Relaxed structures from a DFT study of H2 adsorbed on α-quartz SiO2(0001) with 9.7 geminal silanols per nm²

They can include metastable forms and reference structures, such as a clean host or a free molecule. Learned potentials proposed many of the starting structures, and made any amorphous part.

A slab (H30O84Si35), relaxed in r2SCAN+rVV10 with the first 56 atoms held:
149
Lattice="12.8783 0 0 -6.4392 11.153 0 0 0 26" pbc="T T F"
O 4.898 0.035 5
H 0.004 0.703 5.009
O 0.299 1.628 5
H 8.283 2.296 5.009
O 8.578 3.221 5
H 3.683 3.89 5.009
O 3.978 4.815 5
H -0.916 5.483 5.009
O -0.621 6.408 5
H 7.363 7.076 5.009
O 7.658 8.001 5
H 2.764 8.669 5.009
O 3.058 9.595 5
H -1.836 10.263 5.009
H 6.634 0.006 5.192
H 2.035 1.599 5.192
H 10.314 3.192 5.192
H 5.714 4.786 5.192
H 1.115 6.379 5.192
H -3.485 7.972 5.192
H 4.794 9.565 5.192
O 7.541 0.274 5.441
O 2.942 1.867 5.441
O -1.658 3.46 5.441
O 6.621 5.053 5.441
O 2.022 6.647 5.441
O -2.578 8.24 5.441
O 5.701 9.833 5.441
Si 4.106 0.968 6.098
Si -0.493 2.562 6.098
Si 7.786 4.155 6.098
Si 3.187 5.748 6.098
Si -1.413 7.341 6.098
Si 6.866 8.935 6.098
Si 2.267 10.528 6.098
O 9.677 0.513 6.697
O 5.077 2.107 6.697
O 0.478 3.7 6.697
O 8.757 5.293 6.697
O 4.157 6.887 6.697
O -0.442 8.48 6.697
O -5.042 10.073 6.697
O -0.869 1.538 7.291
O 7.41 3.131 7.291
O 2.81 4.724 7.291
O -1.789 6.317 7.291
O 6.49 7.911 7.291
O 1.891 9.504 7.291
O -2.709 11.097 7.291
Si 10.744 0.739 7.89
Si 6.144 2.333 7.89
Si 1.545 3.926 7.89
Si -3.054 5.519 7.89
Si 5.224 7.113 7.89
Si 0.625 8.706 7.89
Si -3.974 10.299 7.89
O 6.616 0.913 8.485
O 2.017 2.506 8.485
O 10.296 4.099 8.485
O 5.696 5.693 8.484
O 1.097 7.286 8.485
O -3.502 8.879 8.484
O 4.78 10.472 8.483
O 10.066 1.573 9.096
O 5.466 3.168 9.095
O 0.867 4.761 9.095
O 9.146 6.354 9.095
O 4.546 7.948 9.096
O -0.053 9.541 9.096
O -4.652 11.134 9.096
Si 1.748 1.475 9.699
Si 10.027 3.068 9.699
Si 5.428 4.662 9.699
Si 0.828 6.255 9.699
Si -3.772 7.848 9.698
Si 4.509 9.442 9.698
Si -0.091 11.035 9.699
O 4.896 0.089 10.377
O 0.297 1.682 10.376
O 8.576 3.276 10.377
O 3.977 4.871 10.378
O -0.624 6.463 10.376
O 7.655 8.056 10.375
O 3.057 9.652 10.373
O 7.491 0.121 10.817
O 2.892 1.713 10.817
O -1.708 3.305 10.817
O 6.572 4.9 10.816
O 1.971 6.493 10.818
O -2.629 8.086 10.817
O 5.652 9.68 10.818
Si 4.19 1.033 11.485
Si -0.41 2.625 11.484
Si 7.869 4.219 11.485
Si 3.269 5.813 11.486
Si -1.331 7.405 11.484
Si 6.949 8.999 11.484
Si 2.35 10.592 11.484
O 9.858 0.533 11.991
O 5.26 2.128 11.988
O 0.66 3.721 11.987
O 8.939 5.314 11.988
O 4.337 6.91 11.991
O -0.262 8.502 11.988
O -4.858 10.093 11.987
O 3.739 0.206 12.799
O -0.86 1.798 12.799
O 7.418 3.394 12.799
O 2.818 4.986 12.799
O -1.781 6.579 12.799
O 6.499 8.171 12.797
O 1.9 9.761 12.793
Si 10.769 0.893 13.284
Si 6.169 2.486 13.283
Si 1.569 4.078 13.282
Si -3.03 5.672 13.283
Si 5.249 7.267 13.284
Si 0.651 8.856 13.281
Si -3.949 10.451 13.282
O 6.908 1.237 13.996
O 2.309 2.828 13.994
O -2.29 4.423 13.995
O 5.987 6.017 13.996
O 1.388 7.606 13.994
O -3.208 9.202 13.994
O 5.068 10.796 13.999
H 6.5 0.367 14.181
H 1.9 1.96 14.182
H 10.181 3.554 14.183
H 5.579 5.148 14.183
H 0.979 6.738 14.182
H -3.617 8.334 14.183
H 4.662 9.924 14.178
H 0.611 -0.001 14.283
O 1.564 0.196 14.289
H 8.897 1.588 14.303
O 9.848 1.796 14.29
H 4.29 3.188 14.284
O 5.244 3.385 14.289
H -0.311 4.779 14.283
O 0.643 4.975 14.29
H 7.97 6.375 14.284
O 8.923 6.571 14.289
H 3.376 7.979 14.294
O 4.33 8.171 14.292
H -1.226 9.56 14.284
O -0.272 9.756 14.29
H 2.029 10.228 15.918
H 2.745 10.417 15.993

A slab (H30O84Si35), relaxed in r2SCAN+rVV10 with the first 56 atoms held:
149
Lattice="12.8783 0 0 -6.4392 11.153 0 0 0 26" pbc="T T F"
O 4.898 0.035 5
H 0.004 0.703 5.009
O 0.299 1.628 5
H 8.283 2.296 5.009
O 8.578 3.221 5
H 3.683 3.89 5.009
O 3.978 4.815 5
H -0.916 5.483 5.009
O -0.621 6.408 5
H 7.363 7.076 5.009
O 7.658 8.001 5
H 2.764 8.669 5.009
O 3.058 9.595 5
H -1.836 10.263 5.009
H 6.634 0.006 5.192
H 2.035 1.599 5.192
H 10.314 3.192 5.192
H 5.714 4.786 5.192
H 1.115 6.379 5.192
H -3.485 7.972 5.192
H 4.794 9.565 5.192
O 7.541 0.274 5.441
O 2.942 1.867 5.441
O -1.658 3.46 5.441
O 6.621 5.053 5.441
O 2.022 6.647 5.441
O -2.578 8.24 5.441
O 5.701 9.833 5.441
Si 4.106 0.968 6.098
Si -0.493 2.562 6.098
Si 7.786 4.155 6.098
Si 3.187 5.748 6.098
Si -1.413 7.341 6.098
Si 6.866 8.935 6.098
Si 2.267 10.528 6.098
O 9.677 0.513 6.697
O 5.077 2.107 6.697
O 0.478 3.7 6.697
O 8.757 5.293 6.697
O 4.157 6.887 6.697
O -0.442 8.48 6.697
O -5.042 10.073 6.697
O -0.869 1.538 7.291
O 7.41 3.131 7.291
O 2.81 4.724 7.291
O -1.789 6.317 7.291
O 6.49 7.911 7.291
O 1.891 9.504 7.291
O -2.709 11.097 7.291
Si 10.744 0.739 7.89
Si 6.144 2.333 7.89
Si 1.545 3.926 7.89
Si -3.054 5.519 7.89
Si 5.224 7.113 7.89
Si 0.625 8.706 7.89
Si -3.974 10.299 7.89
O 6.616 0.913 8.485
O 2.017 2.506 8.485
O 10.296 4.099 8.485
O 5.696 5.693 8.485
O 1.097 7.286 8.485
O -3.502 8.879 8.485
O 4.779 10.473 8.484
O 10.066 1.574 9.096
O 5.466 3.168 9.095
O 0.867 4.761 9.095
O 9.146 6.354 9.095
O 4.546 7.948 9.096
O -0.053 9.541 9.096
O -4.652 11.134 9.096
Si 1.748 1.475 9.7
Si 10.027 3.068 9.7
Si 5.428 4.662 9.7
Si 0.828 6.255 9.7
Si -3.772 7.848 9.699
Si 4.509 9.442 9.699
Si -0.091 11.035 9.7
O 4.896 0.089 10.377
O 0.297 1.682 10.377
O 8.576 3.276 10.377
O 3.977 4.871 10.378
O -0.624 6.462 10.377
O 7.655 8.056 10.376
O 3.057 9.652 10.374
O 7.491 0.121 10.817
O 2.892 1.713 10.818
O -1.708 3.305 10.818
O 6.572 4.9 10.817
O 1.971 6.493 10.818
O -2.629 8.085 10.817
O 5.651 9.679 10.818
Si 4.19 1.032 11.485
Si -0.41 2.624 11.486
Si 7.869 4.219 11.485
Si 3.269 5.813 11.486
Si -1.331 7.405 11.485
Si 6.949 8.998 11.485
Si 2.35 10.592 11.484
O 9.858 0.533 11.991
O 5.259 2.128 11.989
O 0.66 3.72 11.989
O 8.939 5.314 11.988
O 4.337 6.909 11.991
O -0.262 8.501 11.989
O -4.859 10.093 11.988
O 3.739 0.206 12.8
O -0.86 1.798 12.8
O 7.418 3.393 12.799
O 2.818 4.985 12.8
O -1.781 6.579 12.8
O 6.499 8.171 12.798
O 1.899 9.761 12.794
Si 10.768 0.892 13.285
Si 6.169 2.486 13.284
Si 1.569 4.078 13.283
Si -3.031 5.672 13.283
Si 5.248 7.267 13.284
Si 0.651 8.857 13.281
Si -3.949 10.451 13.283
O 6.909 1.237 13.996
O 2.309 2.828 13.995
O -2.291 4.423 13.996
O 5.987 6.017 13.997
O 1.389 7.607 13.995
O -3.209 9.202 13.995
O 5.066 10.796 14.001
H 6.502 0.368 14.183
H 1.9 1.96 14.184
H 10.179 3.554 14.183
H 5.578 5.148 14.184
H 0.98 6.739 14.183
H -3.618 8.334 14.183
H 4.66 9.924 14.18
H 0.611 0 14.285
O 1.564 0.196 14.29
H 8.895 1.588 14.3
O 9.846 1.795 14.291
H 4.29 3.187 14.285
O 5.244 3.384 14.29
H -0.31 4.779 14.284
O 0.643 4.976 14.29
H 7.969 6.374 14.285
O 8.923 6.571 14.29
H 3.375 7.978 14.294
O 4.329 8.17 14.292
H -1.227 9.559 14.284
O -0.273 9.755 14.291
H 2.016 10.233 15.931
H 2.718 10.475 15.972

A slab (H30O84Si35), relaxed in r2SCAN+rVV10 with the first 56 atoms held:
149
Lattice="12.8783 0 0 -6.4392 11.153 0 0 0 26" pbc="T T F"
O 4.898 0.035 5
H 0.004 0.703 5.009
O 0.299 1.628 5
H 8.283 2.296 5.009
O 8.578 3.221 5
H 3.683 3.89 5.009
O 3.978 4.815 5
H -0.916 5.483 5.009
O -0.621 6.408 5
H 7.363 7.076 5.009
O 7.658 8.001 5
H 2.764 8.669 5.009
O 3.058 9.595 5
H -1.836 10.263 5.009
H 6.634 0.006 5.192
H 2.035 1.599 5.192
H 10.314 3.192 5.192
H 5.714 4.786 5.192
H 1.115 6.379 5.192
H -3.485 7.972 5.192
H 4.794 9.565 5.192
O 7.541 0.274 5.441
O 2.942 1.867 5.441
O -1.658 3.46 5.441
O 6.621 5.053 5.441
O 2.022 6.647 5.441
O -2.578 8.24 5.441
O 5.701 9.833 5.441
Si 4.106 0.968 6.098
Si -0.493 2.562 6.098
Si 7.786 4.155 6.098
Si 3.187 5.748 6.098
Si -1.413 7.341 6.098
Si 6.866 8.935 6.098
Si 2.267 10.528 6.098
O 9.677 0.513 6.697
O 5.077 2.107 6.697
O 0.478 3.7 6.697
O 8.757 5.293 6.697
O 4.157 6.887 6.697
O -0.442 8.48 6.697
O -5.042 10.073 6.697
O -0.869 1.538 7.291
O 7.41 3.131 7.291
O 2.81 4.724 7.291
O -1.789 6.317 7.291
O 6.49 7.911 7.291
O 1.891 9.504 7.291
O -2.709 11.097 7.291
Si 10.744 0.739 7.89
Si 6.144 2.333 7.89
Si 1.545 3.926 7.89
Si -3.054 5.519 7.89
Si 5.224 7.113 7.89
Si 0.625 8.706 7.89
Si -3.974 10.299 7.89
O 6.616 0.913 8.486
O 2.017 2.506 8.485
O 10.296 4.099 8.486
O 5.696 5.693 8.485
O 1.097 7.286 8.485
O -3.502 8.879 8.485
O 4.777 10.472 8.484
O 10.066 1.574 9.096
O 5.466 3.168 9.095
O 0.867 4.761 9.095
O 9.146 6.354 9.095
O 4.546 7.948 9.096
O -0.053 9.541 9.095
O -4.652 11.134 9.095
Si 1.749 1.475 9.7
Si 10.028 3.068 9.7
Si 5.428 4.662 9.7
Si 0.828 6.255 9.7
Si -3.77 7.848 9.7
Si 4.508 9.442 9.699
Si -0.091 11.035 9.7
O 4.896 0.089 10.378
O 0.298 1.682 10.378
O 8.577 3.275 10.379
O 3.977 4.87 10.378
O -0.623 6.462 10.378
O 7.657 8.056 10.377
O 3.057 9.65 10.377
O 7.492 0.119 10.818
O 2.893 1.713 10.817
O -1.707 3.305 10.818
O 6.573 4.899 10.817
O 1.972 6.492 10.818
O -2.627 8.086 10.818
O 5.653 9.68 10.816
Si 4.19 1.033 11.485
Si -0.409 2.625 11.486
Si 7.869 4.219 11.486
Si 3.27 5.814 11.486
Si -1.329 7.405 11.486
Si 6.95 9 11.485
Si 2.35 10.592 11.485
O 9.859 0.535 11.989
O 5.26 2.128 11.988
O 0.661 3.721 11.989
O 8.94 5.314 11.989
O 4.338 6.911 11.988
O -0.259 8.5 11.989
O -4.858 10.096 11.988
O 3.74 0.206 12.8
O -0.86 1.799 12.8
O 7.418 3.393 12.8
O 2.82 4.987 12.8
O -1.78 6.579 12.8
O 6.498 8.175 12.799
O 1.9 9.765 12.799
Si 10.769 0.892 13.284
Si 6.17 2.484 13.283
Si 1.571 4.079 13.284
Si -3.03 5.672 13.284
Si 5.251 7.266 13.282
Si 0.651 8.858 13.283
Si -3.949 10.453 13.283
O 6.913 1.234 13.992
O 2.312 2.829 13.995
O -2.289 4.422 13.996
O 5.997 6.014 13.983
O 1.392 7.608 13.995
O -3.209 9.202 13.995
O 5.07 10.795 13.995
H 6.503 0.366 14.183
H 1.902 1.962 14.184
H 10.18 3.555 14.185
H 5.584 5.154 14.195
H 0.982 6.74 14.185
H -3.619 8.334 14.183
H 4.66 9.928 14.185
H 0.612 0.001 14.285
O 1.565 0.197 14.291
H 8.89 1.593 14.284
O 9.844 1.789 14.291
H 4.289 3.183 14.282
O 5.243 3.376 14.295
H -0.308 4.78 14.285
O 0.646 4.977 14.291
H 7.97 6.372 14.286
O 8.924 6.57 14.291
H 3.373 7.962 14.288
O 4.327 8.157 14.295
H -1.227 9.56 14.285
O -0.274 9.756 14.291
H 5.749 4.565 16.895
H 5.823 5.255 17.158
